Relaxed structures from a DFT study of these cases:
- a 2-atom Al cluster on Ir(111)
- a single Al adatom on Ir(111)
- a 3-atom Al cluster on Ir(111)
- a 4-atom Al cluster on Ir(111)
- a 5-atom Al cluster on Ir(111)
- a 6-atom Al cluster on Ir(111)

They can include metastable forms and reference structures, such as a clean host or a free molecule. Learned potentials proposed many of the starting structures, and made any amorphous part.

A slab (Al4Ir64), relaxed in PBEsol with the first 32 atoms held:
68
Lattice="10.834 0 0 5.417 9.3825 0 0 0 25.0764" pbc="T T F"
Ir 1.355 0.782 1.998
Ir 4.063 0.782 1.998
Ir 6.772 0.782 1.998
Ir 9.48 0.782 1.998
Ir 2.708 3.127 1.998
Ir 5.417 3.127 1.998
Ir 8.125 3.127 1.998
Ir 10.834 3.127 1.998
Ir 4.063 5.473 1.998
Ir 6.772 5.473 1.998
Ir 9.48 5.473 1.998
Ir 12.188 5.473 1.998
Ir 5.417 7.819 1.998
Ir 8.125 7.819 1.998
Ir 10.834 7.819 1.998
Ir 13.542 7.819 1.998
Ir 2.708 1.564 4.21
Ir 5.417 1.564 4.21
Ir 8.125 1.564 4.21
Ir 10.834 1.564 4.21
Ir 4.063 3.909 4.21
Ir 6.772 3.909 4.21
Ir 9.48 3.909 4.21
Ir 12.189 3.909 4.21
Ir 5.417 6.255 4.21
Ir 8.125 6.255 4.21
Ir 10.834 6.255 4.21
Ir 13.542 6.255 4.21
Ir 6.772 8.601 4.21
Ir 9.48 8.601 4.21
Ir 12.188 8.601 4.21
Ir 14.897 8.601 4.21
Ir 0 0.001 6.406
Ir 4.065 2.338 6.393
Ir 6.768 2.341 6.378
Ir 9.485 2.344 6.381
Ir 12.183 2.339 6.39
Ir 5.409 4.688 6.387
Ir 8.129 4.691 6.386
Ir 10.841 4.698 6.393
Ir 13.538 4.696 6.394
Ir 6.775 7.049 6.384
Ir 9.476 7.043 6.379
Ir 12.185 7.042 6.398
Ir 14.897 7.048 6.385
Ir 8.127 9.381 6.399
Ir 10.837 9.38 6.408
Ir 13.539 9.374 6.404
Ir 8.125 3.155 8.548
Ir 6.773 5.465 8.548
Ir 1.395 0.817 8.614
Ir 4.026 0.814 8.628
Ir 6.783 0.839 8.623
Ir 9.467 0.834 8.616
Ir 2.708 3.128 8.553
Ir 5.419 3.147 8.551
Ir 10.833 3.137 8.552
Ir 12.189 5.416 8.622
Ir 4.081 5.452 8.555
Ir 9.458 5.458 8.551
Ir 5.43 7.742 8.601
Ir 8.117 7.796 8.557
Ir 10.782 7.785 8.607
Ir 13.584 7.791 8.602
Al 5.378 0.018 10.524
Al 12.185 6.98 10.517
Al 5.472 9.352 10.495
Al 13.568 9.373 10.592

A slab (Al4Ir64), relaxed in RPBE with the first 32 atoms held:
68
Lattice="10.9924 0 0 5.4962 9.5197 0 0 0 25.4431" pbc="T T F"
Ir 1.375 0.794 2.027
Ir 4.122 0.794 2.027
Ir 6.871 0.794 2.027
Ir 9.619 0.794 2.027
Ir 2.748 3.173 2.027
Ir 5.496 3.173 2.027
Ir 8.244 3.173 2.027
Ir 10.992 3.173 2.027
Ir 4.122 5.553 2.027
Ir 6.871 5.553 2.027
Ir 9.619 5.553 2.027
Ir 12.367 5.553 2.027
Ir 5.496 7.933 2.027
Ir 8.244 7.933 2.027
Ir 10.992 7.933 2.027
Ir 13.74 7.933 2.027
Ir 2.748 1.586 4.272
Ir 5.496 1.586 4.272
Ir 8.244 1.586 4.272
Ir 10.992 1.586 4.272
Ir 4.122 3.966 4.272
Ir 6.871 3.966 4.272
Ir 9.619 3.966 4.272
Ir 12.367 3.966 4.272
Ir 5.496 6.347 4.272
Ir 8.244 6.347 4.272
Ir 10.992 6.347 4.272
Ir 13.74 6.347 4.272
Ir 6.871 8.727 4.272
Ir 9.619 8.727 4.272
Ir 12.367 8.727 4.272
Ir 15.115 8.727 4.272
Ir 1.377 2.382 6.471
Ir 4.128 2.373 6.48
Ir 6.865 2.373 6.479
Ir 9.616 2.382 6.471
Ir 5.496 4.76 6.498
Ir 8.247 4.768 6.48
Ir 10.993 4.779 6.462
Ir 13.738 4.768 6.479
Ir 6.879 7.138 6.48
Ir 9.628 7.146 6.512
Ir 12.357 7.146 6.512
Ir 15.106 7.138 6.479
Ir 5.496 9.517 6.471
Ir 8.261 9.51 6.463
Ir 10.993 9.508 6.512
Ir 13.724 9.51 6.463
Ir 1.367 0.798 8.665
Ir 4.057 0.837 8.718
Ir 6.935 0.837 8.718
Ir 9.626 0.798 8.665
Ir 2.743 3.17 8.676
Ir 5.496 3.191 8.69
Ir 8.25 3.17 8.676
Ir 10.993 3.165 8.665
Ir 4.138 5.544 8.69
Ir 6.855 5.544 8.69
Ir 9.613 5.475 8.718
Ir 12.372 5.475 8.718
Ir 5.496 7.939 8.676
Ir 8.174 7.968 8.718
Ir 13.811 7.968 8.718
Ir 10.992 7.933 8.859
Al 5.496 0.339 10.685
Al 9.326 6.971 10.685
Al 12.659 6.971 10.685
Al 10.992 7.934 12.415

A slab (Al4Ir64), relaxed in PBEsol with the first 32 atoms held:
68
Lattice="10.834 0 0 5.417 9.3825 0 0 0 25.0764" pbc="T T F"
Ir 1.355 0.782 1.998
Ir 4.063 0.782 1.998
Ir 6.772 0.782 1.998
Ir 9.48 0.782 1.998
Ir 2.708 3.127 1.998
Ir 5.417 3.127 1.998
Ir 8.125 3.127 1.998
Ir 10.834 3.127 1.998
Ir 4.063 5.473 1.998
Ir 6.772 5.473 1.998
Ir 9.48 5.473 1.998
Ir 12.188 5.473 1.998
Ir 5.417 7.819 1.998
Ir 8.125 7.819 1.998
Ir 10.834 7.819 1.998
Ir 13.542 7.819 1.998
Ir 2.708 1.564 4.21
Ir 5.417 1.564 4.21
Ir 8.125 1.564 4.21
Ir 10.834 1.564 4.21
Ir 4.063 3.909 4.21
Ir 6.772 3.909 4.21
Ir 9.48 3.909 4.21
Ir 12.189 3.909 4.21
Ir 5.417 6.255 4.21
Ir 8.125 6.255 4.21
Ir 10.834 6.255 4.21
Ir 13.542 6.255 4.21
Ir 6.772 8.601 4.21
Ir 9.48 8.601 4.21
Ir 12.188 8.601 4.21
Ir 14.897 8.601 4.21
Ir 1.357 2.347 6.383
Ir 4.068 2.34 6.391
Ir 6.766 2.34 6.391
Ir 9.477 2.347 6.383
Ir 5.417 4.691 6.409
Ir 8.128 4.699 6.391
Ir 10.834 4.708 6.374
Ir 13.541 4.699 6.391
Ir 6.779 7.035 6.391
Ir 9.489 7.042 6.421
Ir 12.179 7.042 6.421
Ir 14.889 7.035 6.391
Ir 5.417 9.379 6.383
Ir 8.14 9.374 6.375
Ir 10.834 9.372 6.421
Ir 13.528 9.374 6.375
Ir 1.346 0.787 8.545
Ir 9.489 0.787 8.545
Ir 10.834 3.117 8.545
Ir 4.001 0.822 8.589
Ir 6.833 0.822 8.589
Ir 2.704 3.125 8.555
Ir 5.417 3.143 8.57
Ir 8.131 3.125 8.555
Ir 9.476 5.4 8.588
Ir 12.192 5.4 8.588
Ir 4.076 5.465 8.57
Ir 6.758 5.465 8.57
Ir 5.417 7.825 8.555
Ir 8.06 7.852 8.588
Ir 13.608 7.852 8.588
Ir 10.834 7.819 8.73
Al 5.417 0.355 10.541
Al 9.173 6.86 10.541
Al 12.495 6.86 10.541
Al 10.834 7.819 12.228

A slab (Al5Ir64), relaxed in r2SCAN+rVV10 with the first 32 atoms held:
69
Lattice="10.8442 0 0 5.4221 9.3913 0 0 0 25.1" pbc="T T F"
Ir 1.356 0.783 2
Ir 4.067 0.783 2
Ir 6.778 0.783 2
Ir 9.489 0.783 2
Ir 2.711 3.13 2
Ir 5.422 3.13 2
Ir 8.133 3.13 2
Ir 10.844 3.13 2
Ir 4.067 5.478 2
Ir 6.778 5.478 2
Ir 9.489 5.478 2
Ir 12.2 5.478 2
Ir 5.422 7.826 2
Ir 8.133 7.826 2
Ir 10.844 7.826 2
Ir 13.555 7.826 2
Ir 2.711 1.565 4.214
Ir 5.422 1.565 4.214
Ir 8.133 1.565 4.214
Ir 10.844 1.565 4.214
Ir 4.067 3.913 4.214
Ir 6.778 3.913 4.214
Ir 9.489 3.913 4.214
Ir 12.2 3.913 4.214
Ir 5.422 6.261 4.214
Ir 8.133 6.261 4.214
Ir 10.844 6.261 4.214
Ir 13.555 6.261 4.214
Ir 6.778 8.609 4.214
Ir 9.489 8.609 4.214
Ir 12.2 8.609 4.214
Ir 14.911 8.609 4.214
Ir 2.709 0.005 6.381
Ir 5.428 0.009 6.396
Ir 10.842 0 6.394
Ir 4.057 2.349 6.396
Ir 6.786 2.342 6.408
Ir 9.491 2.347 6.399
Ir 12.196 2.348 6.41
Ir 2.711 4.695 6.404
Ir 5.415 4.701 6.396
Ir 8.127 4.684 6.395
Ir 10.852 4.695 6.381
Ir 6.771 7.04 6.381
Ir 9.487 7.042 6.395
Ir 12.203 7.035 6.382
Ir 14.907 7.045 6.41
Ir 13.556 9.388 6.399
Ir 1.402 0.744 8.63
Ir 4.076 0.777 8.557
Ir 6.722 0.802 8.637
Ir 9.484 0.785 8.602
Ir 5.411 3.137 8.561
Ir 8.088 3.169 8.637
Ir 10.834 3.191 8.626
Ir 6.787 5.473 8.557
Ir 9.486 5.504 8.558
Ir 12.179 5.49 8.557
Ir 5.479 7.804 8.63
Ir 8.155 7.813 8.554
Ir 10.821 7.815 8.557
Ir 13.498 7.805 8.627
Ir 2.752 3.146 8.652
Ir 4.073 5.435 8.652
Al 1.382 2.371 10.536
Al 4.06 7.008 10.536
Al 9.442 2.447 10.565
Al 5.467 9.365 10.604
Al 13.448 9.382 10.566

A slab (Al5Ir64), relaxed in r2SCAN+rVV10 with the first 32 atoms held:
69
Lattice="10.8442 0 0 5.4221 9.3913 0 0 0 25.1" pbc="T T F"
Ir 1.356 0.783 2
Ir 4.067 0.783 2
Ir 6.778 0.783 2
Ir 9.489 0.783 2
Ir 2.711 3.13 2
Ir 5.422 3.13 2
Ir 8.133 3.13 2
Ir 10.844 3.13 2
Ir 4.067 5.478 2
Ir 6.778 5.478 2
Ir 9.489 5.478 2
Ir 12.2 5.478 2
Ir 5.422 7.826 2
Ir 8.133 7.826 2
Ir 10.844 7.826 2
Ir 13.555 7.826 2
Ir 2.711 1.565 4.214
Ir 5.422 1.565 4.214
Ir 8.133 1.565 4.214
Ir 10.844 1.565 4.214
Ir 4.067 3.913 4.214
Ir 6.778 3.913 4.214
Ir 9.489 3.913 4.214
Ir 12.2 3.913 4.214
Ir 5.422 6.261 4.214
Ir 8.133 6.261 4.214
Ir 10.844 6.261 4.214
Ir 13.555 6.261 4.214
Ir 6.778 8.609 4.214
Ir 9.489 8.609 4.214
Ir 12.2 8.609 4.214
Ir 14.911 8.609 4.214
Ir 5.429 0.004 6.396
Ir 8.123 0.017 6.389
Ir 10.84 0.003 6.388
Ir 1.357 2.35 6.385
Ir 4.073 2.352 6.396
Ir 6.794 2.357 6.433
Ir 9.483 2.356 6.418
Ir 5.432 4.678 6.389
Ir 8.137 4.686 6.418
Ir 10.836 4.691 6.398
Ir 13.542 4.694 6.399
Ir 6.778 7.038 6.388
Ir 9.492 7.044 6.385
Ir 12.191 7.033 6.399
Ir 14.906 7.041 6.387
Ir 8.131 9.39 6.408
Ir 6.772 0.722 8.622
Ir 9.492 0.697 8.585
Ir 1.375 0.766 8.571
Ir 4.05 0.773 8.571
Ir 2.732 3.122 8.559
Ir 10.906 3.097 8.603
Ir 5.367 3.156 8.622
Ir 4.053 5.485 8.558
Ir 6.705 5.523 8.585
Ir 9.491 5.548 8.603
Ir 5.412 7.82 8.552
Ir 10.847 7.848 8.559
Ir 13.554 7.811 8.558
Ir 8.129 7.851 8.572
Ir 12.231 5.496 8.661
Ir 8.155 3.143 8.766
Al 9.832 2.012 10.546
Al 10.771 4.654 10.515
Al 8.014 5.161 10.546
Al 6.615 2.254 10.556
Al 8.404 3.287 12.193

A slab (Al5Ir64), relaxed in RPBE with the first 32 atoms held:
69
Lattice="10.9924 0 0 5.4962 9.5197 0 0 0 25.4431" pbc="T T F"
Ir 1.375 0.794 2.027
Ir 4.122 0.794 2.027
Ir 6.871 0.794 2.027
Ir 9.619 0.794 2.027
Ir 2.748 3.173 2.027
Ir 5.496 3.173 2.027
Ir 8.244 3.173 2.027
Ir 10.992 3.173 2.027
Ir 4.122 5.553 2.027
Ir 6.871 5.553 2.027
Ir 9.619 5.553 2.027
Ir 12.367 5.553 2.027
Ir 5.496 7.933 2.027
Ir 8.244 7.933 2.027
Ir 10.992 7.933 2.027
Ir 13.74 7.933 2.027
Ir 2.748 1.586 4.272
Ir 5.496 1.586 4.272
Ir 8.244 1.586 4.272
Ir 10.992 1.586 4.272
Ir 4.122 3.966 4.272
Ir 6.871 3.966 4.272
Ir 9.619 3.966 4.272
Ir 12.367 3.966 4.272
Ir 5.496 6.347 4.272
Ir 8.244 6.347 4.272
Ir 10.992 6.347 4.272
Ir 13.74 6.347 4.272
Ir 6.871 8.727 4.272
Ir 9.619 8.727 4.272
Ir 12.367 8.727 4.272
Ir 15.115 8.727 4.272
Ir 2.748 0.007 6.466
Ir 5.504 0.009 6.48
Ir 10.991 0.001 6.479
Ir 4.113 2.384 6.482
Ir 6.879 2.375 6.493
Ir 9.621 2.379 6.485
Ir 12.363 2.38 6.495
Ir 8.241 4.75 6.48
Ir 2.749 4.76 6.493
Ir 5.489 4.767 6.482
Ir 11.001 4.759 6.467
Ir 6.865 7.137 6.466
Ir 9.619 7.14 6.476
Ir 12.372 7.133 6.467
Ir 15.113 7.143 6.495
Ir 13.743 9.518 6.485
Ir 1.423 0.752 8.744
Ir 4.131 0.787 8.67
Ir 9.614 0.796 8.716
Ir 5.484 3.18 8.675
Ir 10.98 3.236 8.742
Ir 6.88 5.548 8.67
Ir 9.616 5.58 8.67
Ir 12.344 5.566 8.671
Ir 5.556 7.911 8.743
Ir 8.268 7.919 8.667
Ir 10.968 7.922 8.67
Ir 13.68 7.912 8.742
Ir 6.813 0.813 8.753
Ir 2.788 3.188 8.771
Ir 8.198 3.213 8.753
Ir 4.129 5.511 8.771
Al 1.396 2.398 10.684
Al 9.569 2.478 10.714
Al 4.117 7.112 10.683
Al 5.546 9.491 10.749
Al 13.631 9.514 10.713

A slab (Al5Ir64), relaxed in PBEsol with the first 32 atoms held:
69
Lattice="10.834 0 0 5.417 9.3825 0 0 0 25.0764" pbc="T T F"
Ir 1.355 0.782 1.998
Ir 4.063 0.782 1.998
Ir 6.772 0.782 1.998
Ir 9.48 0.782 1.998
Ir 2.708 3.127 1.998
Ir 5.417 3.127 1.998
Ir 8.125 3.127 1.998
Ir 10.834 3.127 1.998
Ir 4.063 5.473 1.998
Ir 6.772 5.473 1.998
Ir 9.48 5.473 1.998
Ir 12.188 5.473 1.998
Ir 5.417 7.819 1.998
Ir 8.125 7.819 1.998
Ir 10.834 7.819 1.998
Ir 13.542 7.819 1.998
Ir 2.708 1.564 4.21
Ir 5.417 1.564 4.21
Ir 8.125 1.564 4.21
Ir 10.834 1.564 4.21
Ir 4.063 3.909 4.21
Ir 6.772 3.909 4.21
Ir 9.48 3.909 4.21
Ir 12.189 3.909 4.21
Ir 5.417 6.255 4.21
Ir 8.125 6.255 4.21
Ir 10.834 6.255 4.21
Ir 13.542 6.255 4.21
Ir 6.772 8.601 4.21
Ir 9.48 8.601 4.21
Ir 12.188 8.601 4.21
Ir 14.897 8.601 4.21
Ir 2.709 0.005 6.379
Ir 5.423 0.008 6.391
Ir 10.833 0.001 6.39
Ir 4.056 2.348 6.393
Ir 6.779 2.342 6.402
Ir 9.481 2.345 6.395
Ir 12.186 2.346 6.403
Ir 2.708 4.692 6.401
Ir 5.413 4.697 6.393
Ir 8.123 4.683 6.391
Ir 10.841 4.692 6.38
Ir 6.768 7.034 6.379
Ir 9.48 7.037 6.388
Ir 12.191 7.031 6.379
Ir 14.895 7.039 6.403
Ir 13.544 9.381 6.395
Ir 8.148 7.806 8.549
Ir 1.4 0.746 8.614
Ir 4.071 0.776 8.552
Ir 6.718 0.801 8.621
Ir 9.476 0.784 8.594
Ir 2.749 3.143 8.634
Ir 5.408 3.133 8.555
Ir 8.082 3.164 8.621
Ir 10.825 3.185 8.611
Ir 4.071 5.43 8.633
Ir 6.781 5.469 8.552
Ir 9.477 5.498 8.551
Ir 12.167 5.485 8.554
Ir 5.471 7.797 8.614
Ir 10.811 7.809 8.552
Ir 13.488 7.798 8.611
Al 1.387 2.374 10.537
Al 4.055 6.994 10.536
Al 9.431 2.451 10.568
Al 5.471 9.351 10.603
Al 13.427 9.372 10.568

A slab (Al5Ir64), relaxed in RPBE with the first 32 atoms held:
69
Lattice="10.9924 0 0 5.4962 9.5197 0 0 0 25.4431" pbc="T T F"
Ir 1.375 0.794 2.027
Ir 4.122 0.794 2.027
Ir 6.871 0.794 2.027
Ir 9.619 0.794 2.027
Ir 2.748 3.173 2.027
Ir 5.496 3.173 2.027
Ir 8.244 3.173 2.027
Ir 10.992 3.173 2.027
Ir 4.122 5.553 2.027
Ir 6.871 5.553 2.027
Ir 9.619 5.553 2.027
Ir 12.367 5.553 2.027
Ir 5.496 7.933 2.027
Ir 8.244 7.933 2.027
Ir 10.992 7.933 2.027
Ir 13.74 7.933 2.027
Ir 2.748 1.586 4.272
Ir 5.496 1.586 4.272
Ir 8.244 1.586 4.272
Ir 10.992 1.586 4.272
Ir 4.122 3.966 4.272
Ir 6.871 3.966 4.272
Ir 9.619 3.966 4.272
Ir 12.367 3.966 4.272
Ir 5.496 6.347 4.272
Ir 8.244 6.347 4.272
Ir 10.992 6.347 4.272
Ir 13.74 6.347 4.272
Ir 6.871 8.727 4.272
Ir 9.619 8.727 4.272
Ir 12.367 8.727 4.272
Ir 15.115 8.727 4.272
Ir 2.748 0 6.49
Ir 5.503 0.004 6.48
Ir 8.239 0.017 6.474
Ir 10.99 0.005 6.473
Ir 4.129 2.384 6.48
Ir 6.885 2.389 6.512
Ir 9.613 2.389 6.505
Ir 12.367 2.385 6.471
Ir 5.508 4.747 6.474
Ir 8.249 4.751 6.505
Ir 10.983 4.754 6.488
Ir 13.729 4.758 6.482
Ir 6.873 7.135 6.473
Ir 9.623 7.138 6.471
Ir 12.359 7.13 6.482
Ir 15.112 7.139 6.47
Ir 6.863 0.726 8.733
Ir 9.625 0.711 8.708
Ir 1.395 0.776 8.683
Ir 4.105 0.783 8.684
Ir 11.053 3.139 8.731
Ir 2.767 3.164 8.671
Ir 5.434 3.201 8.733
Ir 4.112 5.561 8.67
Ir 6.802 5.6 8.708
Ir 9.619 5.623 8.731
Ir 5.488 7.928 8.666
Ir 13.743 7.921 8.67
Ir 8.24 7.96 8.683
Ir 10.994 7.954 8.672
Ir 12.408 5.577 8.764
Ir 8.253 3.178 8.858
Al 9.892 2.093 10.7
Al 6.677 2.268 10.696
Al 10.963 4.743 10.657
Al 8.132 5.141 10.699
Al 8.405 3.267 12.443

A slab (Al5Ir64), relaxed in PBEsol with the first 32 atoms held:
69
Lattice="10.834 0 0 5.417 9.3825 0 0 0 25.0764" pbc="T T F"
Ir 1.355 0.782 1.998
Ir 4.063 0.782 1.998
Ir 6.772 0.782 1.998
Ir 9.48 0.782 1.998
Ir 2.708 3.127 1.998
Ir 5.417 3.127 1.998
Ir 8.125 3.127 1.998
Ir 10.834 3.127 1.998
Ir 4.063 5.473 1.998
Ir 6.772 5.473 1.998
Ir 9.48 5.473 1.998
Ir 12.188 5.473 1.998
Ir 5.417 7.819 1.998
Ir 8.125 7.819 1.998
Ir 10.834 7.819 1.998
Ir 13.542 7.819 1.998
Ir 2.708 1.564 4.21
Ir 5.417 1.564 4.21
Ir 8.125 1.564 4.21
Ir 10.834 1.564 4.21
Ir 4.063 3.909 4.21
Ir 6.772 3.909 4.21
Ir 9.48 3.909 4.21
Ir 12.189 3.909 4.21
Ir 5.417 6.255 4.21
Ir 8.125 6.255 4.21
Ir 10.834 6.255 4.21
Ir 13.542 6.255 4.21
Ir 6.772 8.601 4.21
Ir 9.48 8.601 4.21
Ir 12.188 8.601 4.21
Ir 14.897 8.601 4.21
Ir 2.709 0 6.401
Ir 5.422 0.005 6.393
Ir 8.117 0.013 6.385
Ir 10.833 0.004 6.385
Ir 1.358 2.348 6.383
Ir 4.07 2.348 6.392
Ir 6.787 2.355 6.425
Ir 9.475 2.352 6.411
Ir 5.424 4.677 6.385
Ir 8.129 4.684 6.411
Ir 10.827 4.687 6.392
Ir 13.532 4.689 6.394
Ir 4.062 7.036 6.382
Ir 6.774 7.034 6.385
Ir 9.483 7.039 6.384
Ir 12.181 7.029 6.394
Ir 5.409 7.814 8.546
Ir 6.766 0.723 8.608
Ir 9.481 0.7 8.572
Ir 1.372 0.766 8.566
Ir 4.047 0.773 8.565
Ir 2.728 3.119 8.554
Ir 10.894 3.1 8.593
Ir 5.363 3.152 8.608
Ir 4.051 5.482 8.551
Ir 6.701 5.515 8.572
Ir 9.486 5.539 8.594
Ir 12.221 5.492 8.634
Ir 8.121 7.842 8.566
Ir 10.837 7.84 8.554
Ir 13.544 7.804 8.551
Ir 8.148 3.141 8.731
Al 9.826 2.008 10.547
Al 10.774 4.657 10.523
Al 8.007 5.16 10.547
Al 6.612 2.254 10.553
Al 8.397 3.285 12.202

A slab (Al6Ir64), relaxed in r2SCAN+rVV10 with the first 32 atoms held:
70
Lattice="10.8442 0 0 5.4221 9.3913 0 0 0 25.1" pbc="T T F"
Ir 1.356 0.783 2
Ir 4.067 0.783 2
Ir 6.778 0.783 2
Ir 9.489 0.783 2
Ir 2.711 3.13 2
Ir 5.422 3.13 2
Ir 8.133 3.13 2
Ir 10.844 3.13 2
Ir 4.067 5.478 2
Ir 6.778 5.478 2
Ir 9.489 5.478 2
Ir 12.2 5.478 2
Ir 5.422 7.826 2
Ir 8.133 7.826 2
Ir 10.844 7.826 2
Ir 13.555 7.826 2
Ir 2.711 1.565 4.214
Ir 5.422 1.565 4.214
Ir 8.133 1.565 4.214
Ir 10.844 1.565 4.214
Ir 4.067 3.913 4.214
Ir 6.778 3.913 4.214
Ir 9.489 3.913 4.214
Ir 12.2 3.913 4.214
Ir 5.422 6.261 4.214
Ir 8.133 6.261 4.214
Ir 10.844 6.261 4.214
Ir 13.555 6.261 4.214
Ir 6.778 8.609 4.214
Ir 9.489 8.609 4.214
Ir 12.2 8.609 4.214
Ir 14.911 8.609 4.214
Ir 1.354 2.345 6.416
Ir 4.056 2.338 6.379
Ir 6.775 2.346 6.39
Ir 9.495 2.339 6.381
Ir 5.424 4.706 6.379
Ir 8.128 4.705 6.381
Ir 10.845 4.696 6.4
Ir 13.552 4.696 6.401
Ir 4.067 7.044 6.417
Ir 6.776 7.047 6.403
Ir 9.486 7.043 6.416
Ir 12.199 7.04 6.401
Ir 5.425 9.388 6.403
Ir 8.128 9.388 6.403
Ir 10.831 9.387 6.379
Ir 13.565 9.388 6.379
Ir 4.084 0.793 8.552
Ir 6.777 0.809 8.55
Ir 9.471 0.793 8.552
Ir 2.767 3.107 8.636
Ir 5.445 3.117 8.55
Ir 8.11 3.117 8.551
Ir 10.788 3.108 8.637
Ir 4.115 5.44 8.636
Ir 9.441 5.441 8.637
Ir 6.778 5.457 8.552
Ir 12.199 5.478 8.614
Ir 10.852 7.886 8.635
Ir 13.546 7.887 8.635
Ir 1.355 0.745 8.651
Ir 5.454 7.844 8.651
Ir 8.1 7.844 8.651
Al 1.355 2.306 10.545
Al 4.101 7.064 10.545
Al 9.452 7.064 10.545
Al 2.782 4.654 10.607
Al 10.774 4.655 10.608
Al 12.199 7.126 10.607

A slab (Al6Ir64), relaxed in r2SCAN+rVV10 with the first 32 atoms held:
70
Lattice="10.8442 0 0 5.4221 9.3913 0 0 0 25.1" pbc="T T F"
Ir 1.356 0.783 2
Ir 4.067 0.783 2
Ir 6.778 0.783 2
Ir 9.489 0.783 2
Ir 2.711 3.13 2
Ir 5.422 3.13 2
Ir 8.133 3.13 2
Ir 10.844 3.13 2
Ir 4.067 5.478 2
Ir 6.778 5.478 2
Ir 9.489 5.478 2
Ir 12.2 5.478 2
Ir 5.422 7.826 2
Ir 8.133 7.826 2
Ir 10.844 7.826 2
Ir 13.555 7.826 2
Ir 2.711 1.565 4.214
Ir 5.422 1.565 4.214
Ir 8.133 1.565 4.214
Ir 10.844 1.565 4.214
Ir 4.067 3.913 4.214
Ir 6.778 3.913 4.214
Ir 9.489 3.913 4.214
Ir 12.2 3.913 4.214
Ir 5.422 6.261 4.214
Ir 8.133 6.261 4.214
Ir 10.844 6.261 4.214
Ir 13.555 6.261 4.214
Ir 6.778 8.609 4.214
Ir 9.489 8.609 4.214
Ir 12.2 8.609 4.214
Ir 14.911 8.609 4.214
Ir 2.708 0 6.398
Ir 8.127 0.005 6.403
Ir 6.791 2.349 6.424
Ir 4.07 2.352 6.389
Ir 9.479 2.352 6.417
Ir 12.199 2.354 6.381
Ir 5.433 4.688 6.389
Ir 8.138 4.682 6.424
Ir 10.836 4.696 6.403
Ir 13.546 4.697 6.39
Ir 6.775 7.036 6.388
Ir 9.496 7.04 6.385
Ir 12.198 7.043 6.402
Ir 14.904 7.049 6.39
Ir 10.85 9.385 6.386
Ir 16.259 9.387 6.381
Ir 9.543 0.741 8.617
Ir 1.381 0.768 8.557
Ir 4.042 0.772 8.562
Ir 6.717 0.755 8.631
Ir 2.724 3.126 8.55
Ir 10.907 3.103 8.615
Ir 5.354 3.162 8.606
Ir 4.058 5.482 8.553
Ir 6.715 5.521 8.604
Ir 9.483 5.545 8.627
Ir 12.245 5.496 8.638
Ir 5.431 7.817 8.55
Ir 10.824 7.838 8.555
Ir 13.562 7.776 8.637
Ir 8.129 7.853 8.562
Ir 8.13 3.134 8.749
Al 10.865 4.728 10.509
Al 13.537 9.349 10.51
Al 9.811 2.159 10.582
Al 6.469 2.283 10.571
Al 8.034 5.01 10.569
Al 8.195 3.11 12.312

A slab (Al6Ir64), relaxed in RPBE with the first 32 atoms held:
70
Lattice="10.9924 0 0 5.4962 9.5197 0 0 0 25.4431" pbc="T T F"
Ir 1.375 0.794 2.027
Ir 4.122 0.794 2.027
Ir 6.871 0.794 2.027
Ir 9.619 0.794 2.027
Ir 2.748 3.173 2.027
Ir 5.496 3.173 2.027
Ir 8.244 3.173 2.027
Ir 10.992 3.173 2.027
Ir 4.122 5.553 2.027
Ir 6.871 5.553 2.027
Ir 9.619 5.553 2.027
Ir 12.367 5.553 2.027
Ir 5.496 7.933 2.027
Ir 8.244 7.933 2.027
Ir 10.992 7.933 2.027
Ir 13.74 7.933 2.027
Ir 2.748 1.586 4.272
Ir 5.496 1.586 4.272
Ir 8.244 1.586 4.272
Ir 10.992 1.586 4.272
Ir 4.122 3.966 4.272
Ir 6.871 3.966 4.272
Ir 9.619 3.966 4.272
Ir 12.367 3.966 4.272
Ir 5.496 6.347 4.272
Ir 8.244 6.347 4.272
Ir 10.992 6.347 4.272
Ir 13.74 6.347 4.272
Ir 6.871 8.727 4.272
Ir 9.619 8.727 4.272
Ir 12.367 8.727 4.272
Ir 15.115 8.727 4.272
Ir 1.375 2.378 6.5
Ir 4.115 2.371 6.464
Ir 6.872 2.381 6.472
Ir 9.627 2.37 6.463
Ir 5.501 4.772 6.464
Ir 8.241 4.772 6.463
Ir 10.995 4.761 6.486
Ir 13.738 4.761 6.486
Ir 4.124 7.141 6.499
Ir 6.871 7.146 6.492
Ir 9.617 7.141 6.5
Ir 12.367 7.137 6.486
Ir 5.502 9.517 6.492
Ir 8.24 9.517 6.492
Ir 10.981 9.518 6.464
Ir 13.753 9.517 6.465
Ir 4.142 0.805 8.667
Ir 6.87 0.821 8.663
Ir 9.598 0.804 8.667
Ir 2.808 3.15 8.747
Ir 5.52 3.159 8.663
Ir 8.22 3.159 8.663
Ir 10.933 3.15 8.747
Ir 4.171 5.513 8.747
Ir 6.87 5.53 8.667
Ir 9.569 5.513 8.746
Ir 12.366 5.553 8.727
Ir 11.003 7.996 8.747
Ir 13.73 7.995 8.747
Ir 1.374 0.757 8.772
Ir 5.527 7.951 8.772
Ir 8.213 7.951 8.772
Al 1.374 2.347 10.691
Al 4.151 7.156 10.691
Al 9.589 7.156 10.691
Al 2.822 4.717 10.75
Al 10.918 4.717 10.75
Al 12.366 7.225 10.751
